Relaxed structures: Cmcm Sr2Ta2O7(010) on P-4m2 AlInAs2(001) [zincblende (100)]

3 cells of Sr2Ta2O7(010) on 4 of AlInAs2(001), with [001] along [110]; the film is strained by +2.9% and −1.3% in the plane and −0.4% along its normal. The learned potential PET-MAD placed the film on the substrate, for up to three pairs of terminations. DFT then relaxed up to 6 Å on each side of the interface, with the rest of the substrate held and the rest of the film rigid, and the same atoms of each slab alone.

The interface (16 Al, 32 As, 16 In, 84 O, 24 Sr and 24 Ta atoms), relaxed in r2SCAN+rVV10:
196
Lattice="4.1398 4.1398 0 -8.2796 8.2796 0 0 0 61.44" pbc="T T F"
In -0.003 0.006 6.584
In -4.143 4.146 6.584
As 0 2.473 6.783
As 0.002 5.818 6.784
As -4.14 6.612 6.783
As -4.138 9.958 6.784
Al -2.069 6.206 8.211
Al 2.068 6.207 8.213
Al -6.209 10.346 8.211
Al -2.072 10.347 8.213
As -2.086 4.137 9.586
As 2.087 4.136 9.585
As -6.225 8.277 9.586
As -2.053 8.275 9.585
In 0 0 11.182
In -4.14 4.14 11.182
In 0 4.14 11.182
In -4.14 8.28 11.182
As 0 2.07 12.783
As -4.14 6.21 12.783
As 0 6.21 12.783
As -4.14 10.35 12.783
Al -2.07 2.07 14.131
Al 2.07 2.07 14.131
Al -6.21 6.21 14.131
Al -2.07 6.21 14.131
As -2.07 4.14 15.479
As 2.07 4.14 15.479
As -6.21 8.28 15.479
As -2.07 8.28 15.479
In 0 0 17.081
In -4.14 4.14 17.081
In 0 4.14 17.081
In -4.14 8.28 17.081
As 0 2.07 18.681
As -4.14 6.21 18.681
As 0 6.21 18.681
As -4.14 10.35 18.681
Al -2.07 2.07 20.03
Al 2.07 2.07 20.03
Al -6.21 6.21 20.03
Al -2.07 6.21 20.03
As -2.07 4.14 21.378
As 2.07 4.14 21.378
As -6.21 8.28 21.378
As -2.07 8.28 21.378
In 0 0 22.979
In -4.14 4.14 22.979
In 0 4.14 22.979
In -4.14 8.28 22.979
As -0.03 2.08 24.544
As -4.115 10.339 24.544
As -4.111 6.222 24.599
As -0.035 6.197 24.598
Al 2.067 2.07 25.825
Al -6.194 6.216 25.921
Al 2.048 6.203 25.92
Al -2.073 6.21 26.029
As 2.418 4.088 27.247
As -6.566 8.332 27.245
As -2.359 4.077 27.383
As -1.788 8.342 27.385
In 0.063 3.771 28.09
In -4.212 8.646 28.091
O -0.107 2.581 30.006
Sr 4.136 4.14 29.957
O -4.048 9.835 30.011
Sr -2.634 2.977 30.394
O -3.247 5.358 30.365
O -0.909 7.053 30.367
Sr -1.52 9.435 30.399
O 1.717 4.649 30.49
O -5.869 7.76 30.486
Ta 0.72 3.485 31.488
Ta -2.078 6.205 31.487
Ta -4.876 8.926 31.487
O 2.056 2.061 31.78
O -0.892 4.606 31.789
O -3.266 7.803 31.789
O -0.361 2.309 33.041
O -3.807 10.097 33.043
O 1.586 4.418 33.203
O -3.162 5.266 33.159
O -1.003 7.138 33.16
O -5.749 7.984 33.202
Ta 2.74 5.5 34.313
Ta -6.902 6.907 34.312
Ta -0.012 8.273 34.325
Sr 2.06 2.064 34.408
Sr -0.737 4.801 34.41
Sr -3.423 7.609 34.41
O -2.717 2.799 34.55
O -1.449 9.604 34.549
O 4.127 4.132 34.575
O -0.361 2.407 35.826
O 1.714 4.475 35.824
O -3.121 5.167 35.826
O -1.046 7.235 35.824
O -5.881 7.927 35.826
O -3.806 9.995 35.824
O 2.056 2.061 37.083
O -0.704 4.821 37.083
O -3.464 7.581 37.083
Sr 4.124 4.133 37.24
Sr 1.364 6.893 37.24
Sr -1.396 9.653 37.24
Ta 0.676 3.442 37.33
Ta -2.084 6.202 37.33
Ta -4.844 8.961 37.33
O -0.369 2.378 38.526
O 1.724 4.506 38.523
O -3.129 5.138 38.526
O -1.036 7.266 38.523
O -5.889 7.898 38.526
O -3.796 10.025 38.523
O 4.127 4.134 39.829
O 1.367 6.894 39.829
O -1.393 9.653 39.829
Ta 2.745 5.514 40.148
Ta -0.015 8.274 40.148
Ta -2.775 11.034 40.148
O -0.434 2.348 41.42
O 1.784 4.538 41.418
O -3.193 5.108 41.42
O -0.976 7.298 41.418
O -5.953 7.868 41.42
O -3.736 10.058 41.418
Sr 2.055 2.064 41.588
Sr -0.704 4.824 41.588
Sr -3.464 7.583 41.588
Sr 2.745 5.511 43.595
Sr -0.015 8.271 43.595
Sr -2.775 11.031 43.595
O 3.017 3.037 43.767
O -1.665 3.846 43.765
O 0.257 5.796 43.767
O -4.425 6.606 43.765
O -2.503 8.556 43.767
O -7.185 9.366 43.765
Ta 2.054 2.061 45.036
Ta -0.706 4.821 45.036
Ta -3.466 7.581 45.036
O 0.678 3.444 45.356
O -2.082 6.204 45.356
O -4.842 8.964 45.356
O 1.036 1.056 46.661
O -1.724 3.816 46.661
O 0.319 5.828 46.661
O -4.483 6.575 46.661
O -2.44 8.588 46.661
O -5.2 11.348 46.661
Sr 0.675 3.443 47.944
Ta 4.125 4.132 47.854
Sr -2.085 6.203 47.944
Ta 1.365 6.892 47.854
Sr -4.845 8.963 47.944
Ta -1.395 9.652 47.854
O 2.747 5.513 48.099
O -0.012 8.273 48.099
O -2.772 11.033 48.099
O 1.019 1.027 49.361
O 3.094 3.095 49.36
O -1.741 3.787 49.361
O 0.334 5.855 49.36
O -4.501 6.547 49.361
O -2.426 8.615 49.36
O 0.676 3.441 50.619
O -2.084 6.201 50.619
O -4.844 8.961 50.619
Sr 2.751 5.518 50.805
Sr -0.009 8.278 50.805
Sr -2.769 11.038 50.805
Ta 2.059 2.065 50.856
Ta -0.701 4.825 50.856
Ta -3.461 7.585 50.856
O 1.027 1.033 52.081
O 3.094 3.102 52.07
O -1.733 3.793 52.081
O 0.335 5.862 52.07
O -4.492 6.553 52.081
O -2.425 8.622 52.07
O 2.749 5.516 53.389
O -0.011 8.276 53.389
O -2.77 11.036 53.389
Ta 4.125 4.131 53.792
Ta 1.365 6.89 53.792
Ta -1.395 9.65 53.792
Sr 0.667 3.439 54.369
Sr -2.093 6.199 54.369
Sr -4.852 8.959 54.369
O 1.017 1.024 54.893
O 3.085 3.092 54.879
O -1.743 3.783 54.893
O 0.325 5.851 54.879
O -4.503 6.543 54.893
O -2.435 8.611 54.879

The strained slab of Cmcm Sr2Ta2O7(010) alone (84 O, 24 Sr and 24 Ta atoms), relaxed in r2SCAN+rVV10:
132
Lattice="4.1398 4.1398 0 -8.2796 8.2796 0 0 0 38.4" pbc="T T F"
O 1.459 4.23 6.847
O -1.3 6.99 6.848
O -4.058 9.748 6.847
O -0.599 2.169 7.083
O -3.359 4.929 7.082
O -6.12 7.69 7.083
Sr 3.821 3.83 7.428
Sr 1.062 6.591 7.432
Sr -1.698 9.351 7.434
Ta 0.485 3.254 8.059
Ta -2.275 6.014 8.059
Ta -5.035 8.774 8.059
O 1.994 2.003 8.458
O -0.768 4.761 8.458
O -3.529 7.519 8.458
O 1.758 4.529 9.675
O -1.002 7.288 9.676
O -3.759 10.046 9.675
O -0.308 2.458 9.874
O -3.069 5.218 9.874
O -5.83 7.979 9.874
Sr 2.035 2.044 11.043
Sr -0.726 4.803 11.043
Ta 2.723 5.491 10.989
Sr -3.486 7.563 11.043
Ta -0.037 8.251 10.99
Ta -2.797 11.011 10.99
O 4.1 4.108 11.218
O 1.342 6.869 11.219
O -1.418 9.63 11.219
O -0.369 2.401 12.487
O 1.706 4.47 12.485
O -3.128 5.161 12.487
O -1.054 7.229 12.485
O -5.888 7.921 12.487
O -3.813 9.989 12.485
O 2.048 2.056 13.744
O -0.712 4.816 13.744
O -3.472 7.576 13.744
Sr 4.116 4.128 13.901
Sr 1.356 6.888 13.901
Sr -1.403 9.648 13.901
Ta 0.668 3.436 13.991
Ta -2.092 6.196 13.991
Ta -4.852 8.956 13.991
O -0.377 2.373 15.187
O 1.716 4.5 15.184
O -3.136 5.133 15.187
O -1.043 7.26 15.184
O -5.896 7.893 15.187
O -3.803 10.02 15.184
O 4.119 4.128 16.489
O 1.359 6.888 16.489
O -1.401 9.648 16.489
Ta 2.737 5.509 16.809
Ta -0.023 8.269 16.809
Ta -2.783 11.029 16.809
O -0.441 2.343 18.081
O 1.776 4.532 18.079
O -3.201 5.103 18.081
O -0.984 7.292 18.079
O -5.961 7.863 18.081
O -3.744 10.052 18.079
Sr 2.048 2.058 18.249
Sr -0.712 4.818 18.249
Sr -3.472 7.578 18.249
Sr 2.737 5.506 20.256
Sr -0.023 8.265 20.256
Sr -2.783 11.025 20.256
O 3.009 3.031 20.428
O -1.673 3.841 20.426
O 0.249 5.791 20.428
O -4.433 6.601 20.426
O -2.511 8.551 20.428
O -7.193 9.361 20.426
Ta 2.046 2.056 21.697
Ta -0.714 4.816 21.697
Ta -3.473 7.576 21.697
O 0.67 3.439 22.017
O -2.09 6.199 22.017
O -4.85 8.959 22.017
O 1.029 1.05 23.322
O -1.731 3.81 23.322
O 0.312 5.822 23.322
O -4.491 6.57 23.322
O -2.448 8.582 23.322
O -5.208 11.342 23.322
Ta 4.118 4.127 24.515
Ta 1.358 6.887 24.515
Ta -1.402 9.647 24.515
Sr 0.667 3.438 24.605
Sr -2.093 6.197 24.605
Sr -4.853 8.957 24.605
O 2.74 5.507 24.76
O -0.02 8.267 24.76
O -2.78 11.027 24.76
O 1.011 1.022 26.022
O 3.086 3.09 26.021
O -1.749 3.781 26.022
O 0.326 5.849 26.021
O -4.508 6.541 26.022
O -2.434 8.609 26.021
O 0.668 3.436 27.28
O -2.092 6.196 27.28
O -4.852 8.956 27.28
Ta 2.051 2.059 27.517
Ta -0.709 4.819 27.517
Sr 2.743 5.512 27.466
Ta -3.468 7.579 27.517
Sr -0.017 8.272 27.466
Sr -2.777 11.032 27.466
O 1.02 1.028 28.742
O 3.087 3.097 28.731
O -1.74 3.788 28.742
O 0.327 5.857 28.731
O -4.5 6.548 28.742
O -2.433 8.617 28.731
O 2.741 5.51 30.05
O -0.018 8.27 30.05
O -2.778 11.03 30.05
Ta 4.117 4.125 30.453
Ta 1.357 6.885 30.453
Ta -1.402 9.645 30.453
Sr 0.66 3.434 31.03
Sr -2.1 6.194 31.03
Sr -4.86 8.954 31.03
O 3.077 3.086 31.54
O 0.317 5.846 31.54
O -2.443 8.606 31.54
O 1.009 1.018 31.554
O -1.751 3.778 31.554
O -4.511 6.538 31.554
